Relaxed surfaces of Ir3Li3In2 (P-4m2)

Miller indices refer to the conventional cell with roughly a = 4.4 Å, c = 6.2 Å. A slab's termination, or an adsorbate's site, needn't be the most stable one. Unless it was free, the lattice is the bulk crystal's, which may come from another functional.

A (211) slab (12 In, 18 Ir and 18 Li atoms), relaxed in r2SCAN+rVV10 with the first 18 atoms held:
48
Lattice="7.5695 0 0 -2.4992 8.381 0 0 0 25.5438" pbc="T T F"
Ir 1.25 0.389 10.905
Ir 0 4.579 10.905
Li 5.092 3.789 11.389
Li 3.745 8.038 11.353
Li 2.517 3.057 11.838
Ir 1.268 7.247 11.838
In -0.012 2.297 12.304
In -1.256 6.484 12.306
Ir 5.034 1.534 12.772
Ir 3.785 5.724 12.772
Li 1.21 4.992 13.221
Li 2.557 0.743 13.257
Li 7.551 0.011 13.706
Ir 6.302 4.201 13.706
In 3.778 3.438 14.173
In 2.523 7.632 14.171
Ir 1.25 2.679 14.639
Ir 0 6.869 14.639
Li 3.531 5.414 7.389
Li 0.494 8.113 7.434
Ir -1.179 6.288 7.507
Li 5.15 1.429 7.742
In -1.137 3.834 8.387
Ir 0.992 5.537 8.385
In 5.047 8.313 8.53
Ir 2.513 7.485 8.974
Li 1.361 2.724 9.244
Ir 3.946 3.469 9.214
Li -0.144 7.014 9.736
Li 5.12 5.885 9.782
Ir 6.348 1.801 10.001
In 3.764 1.084 10.336
In 2.562 5.292 10.514
Li 5.005 6.119 14.869
Li 6.248 1.981 15.14
Li 2.535 5.329 15.454
Ir 3.734 1.069 15.594
In 0.032 4.49 16.112
In 1.201 0.527 16.162
Ir 4.945 4.064 16.572
Ir 3.706 7.956 16.569
Ir 1.202 7.056 16.894
Li 2.587 2.985 16.981
Ir -1.644 6.409 17.036
In 5.202 1.717 17.756
In 3.315 5.705 17.991
Li 0.045 5.848 18.837
Li 5.006 8.129 18.757

A (211) slab (12 In, 18 Ir and 18 Li atoms), relaxed in r2SCAN+rVV10 with the first 20 atoms held:
48
Lattice="7.5695 0 0 -2.4992 8.381 0 0 0 25.095" pbc="T T F"
Li 3.745 5.748 10.42
Li 5.092 1.499 10.456
Li 2.517 0.767 10.905
Ir 1.268 4.957 10.905
In 7.558 0.007 11.37
In 6.314 4.194 11.372
Ir 3.785 3.435 11.838
Ir 2.535 7.625 11.838
Li 1.21 2.702 12.287
Li 0.057 6.834 12.323
Ir 6.302 1.912 12.772
Li 5.052 6.102 12.772
In 3.778 1.149 13.24
In 2.523 5.342 13.238
Ir 1.25 0.389 13.706
Ir 0 4.579 13.706
Li 5.092 3.789 14.19
Li 3.745 8.038 14.154
Li 2.517 3.057 14.639
Ir 1.268 7.247 14.639
Li 2.323 7.478 6.762
In 6.567 1.794 7.39
Ir 1.706 2.691 7.411
In 4.864 6.137 7.773
Ir 3.861 1.286 8.082
Ir 2.466 5.051 8.134
Li 1.29 0.251 8.418
Li -0.03 4.618 8.456
Li 4.946 3.622 8.851
Ir 3.684 8.117 9.041
In 1.227 7.196 9.368
In 2.536 2.948 9.748
Ir -0.039 2.263 9.87
Ir -1.261 6.476 9.989
In -1.304 6.513 15.025
In -0.053 2.224 15.075
Ir 5.023 1.461 15.641
Ir 3.797 5.784 15.576
Li 1.411 5.032 15.948
Li 2.563 0.761 16.161
Ir -0.986 4.274 16.614
Li 0.23 0.037 16.842
In 3.873 3.478 16.944
In 2.447 7.559 17.062
Ir 1.157 2.945 17.231
Ir -0.053 6.541 17.285
Li 6.226 2.096 18.019
Li 5.02 5.904 18.019

A (102) slab (10 In, 15 Ir and 15 Li atoms), relaxed in r2SCAN+rVV10 with the first 16 atoms held:
40
Lattice="4.3806 0 0 0 10.7176 0 0 0 28.1688" pbc="T T F"
In 2.19 0.862 12.214
Ir 2.19 3.543 12.216
Ir 2.19 8.902 12.216
Li 2.19 6.256 12.265
Li 0 9.756 13.429
Li 0 1.752 13.478
In 0 4.434 13.481
Ir 0 7.111 13.478
Ir 2.19 5.321 14.739
In 2.19 7.998 14.737
Ir 2.19 10.679 14.739
Li 2.19 2.675 14.788
In 0 0.853 16.004
Ir 0 3.53 16.001
Li 0 6.175 15.952
Li 0 8.889 16.001
Li 2.19 0.646 7.191
In 0 9.555 7.403
Ir 2.19 8.183 7.692
Li 0 6.513 8.043
Ir 0 1.103 8.944
Ir 2.19 1.84 9.606
In 2.19 4.4 9.586
Li 2.19 9.79 9.61
Ir 2.19 6.95 9.733
In 0 7.922 10.913
Li 0 2.652 11.037
Li 0 5.353 10.972
Ir 0 10.529 11.005
Li 2.19 9.908 17.103
Ir 2.19 1.789 17.185
In 2.19 4.431 17.249
Ir 2.19 7.096 17.336
Li 0 2.474 18.439
Li 0 5.302 18.522
Ir 0 10.626 18.522
In 0 7.859 18.609
Ir 2.19 9.093 19.314
In 2.19 0.978 19.705
Li 0 9.615 20.924

A (100) slab (6 In, 9 Ir and 9 Li atoms), relaxed in r2SCAN+rVV10 with the first 8 atoms held:
24
Lattice="4.3806 0 0 0 6.1731 0 0 0 25.2916" pbc="T T F"
Ir 2.19 0 11.551
Li 0 1.484 11.551
Ir 2.19 3.087 11.551
In 0 4.633 11.551
Ir 0 0 13.741
In 2.19 1.54 13.741
Li 0 3.087 13.741
Li 2.19 4.689 13.741
In 0 4.552 6.505
Li 0 1.411 6.826
Ir 2.19 3.224 7.321
Ir 2.19 5.735 7.617
Li 0 3.25 9.052
Ir 0 6.085 9.133
In 2.19 1.574 9.39
Li 2.19 4.529 9.613
Li 0 1.501 15.897
In 0 4.582 15.896
Ir 2.19 6.159 15.905
Ir 2.19 3.062 15.983
Ir 0 0.064 17.938
In 2.19 1.491 18.168
Li 0 3.132 18.233
Li 2.19 4.768 18.165

A (001) slab (18 In, 27 Ir and 27 Li atoms), relaxed in r2SCAN+rVV10 with the first 42 atoms held:
72
Lattice="4.3806 0 0 0 13.1419 0 0 0 32.8593" pbc="T T F"
Li 0 2.19 11.74
Li 0 6.571 11.74
Li 0 10.952 11.74
In 2.19 0 11.797
In 2.19 4.381 11.797
In 2.19 8.761 11.797
Li 0 0 13.343
Ir 2.19 2.19 13.343
Li 0 4.381 13.343
Ir 2.19 6.571 13.343
Li 0 8.761 13.343
Ir 2.19 10.952 13.343
Li 2.19 0 14.946
In 0 2.19 14.89
Li 2.19 4.381 14.946
In 0 6.571 14.89
Li 2.19 8.761 14.946
In 0 10.952 14.89
Ir 0 0 16.43
Ir 2.19 2.19 16.43
Ir 0 4.381 16.43
Ir 2.19 6.571 16.43
Ir 0 8.761 16.43
Ir 2.19 10.952 16.43
Li 0 2.19 17.914
Li 0 6.571 17.914
Li 0 10.952 17.914
In 2.19 0 17.97
In 2.19 4.381 17.97
In 2.19 8.761 17.97
Li 0 0 19.516
Ir 2.19 2.19 19.516
Li 0 4.381 19.516
Ir 2.19 6.571 19.516
Li 0 8.761 19.516
Ir 2.19 10.952 19.516
Li 2.19 0 21.119
In 0 2.19 21.063
Li 2.19 4.381 21.119
In 0 6.571 21.063
Li 2.19 8.761 21.119
In 0 10.952 21.063
Li 0 1.77 5.849
Li 0 12.093 5.981
Ir 2.19 1.196 7.222
Ir 2.19 11.956 7.357
In 0 2.07 8.61
In 0 10.987 8.602
Li 2.19 4.383 8.655
Li 2.19 8.732 8.662
In 0 6.548 8.81
Li 2.19 0.053 9.252
Ir 2.19 2.244 10.23
Ir 0 4.288 10.196
Ir 0 8.801 10.206
Ir 2.19 10.921 10.191
Ir 2.19 6.57 10.299
Ir 0 13.112 10.339
Ir 0 0.007 22.606
Ir 2.19 2.185 22.57
Ir 0 4.351 22.594
Ir 0 8.765 22.642
Ir 2.19 11.006 22.56
Ir 2.19 6.619 22.663
In 2.19 0.025 24.096
Li 0 2.166 24.135
Li 0 6.411 24.079
Li 0 11.018 24.097
In 2.19 4.267 24.168
In 2.19 8.978 24.202
Ir 2.19 6.639 25.282
Li 0 7.902 26.027
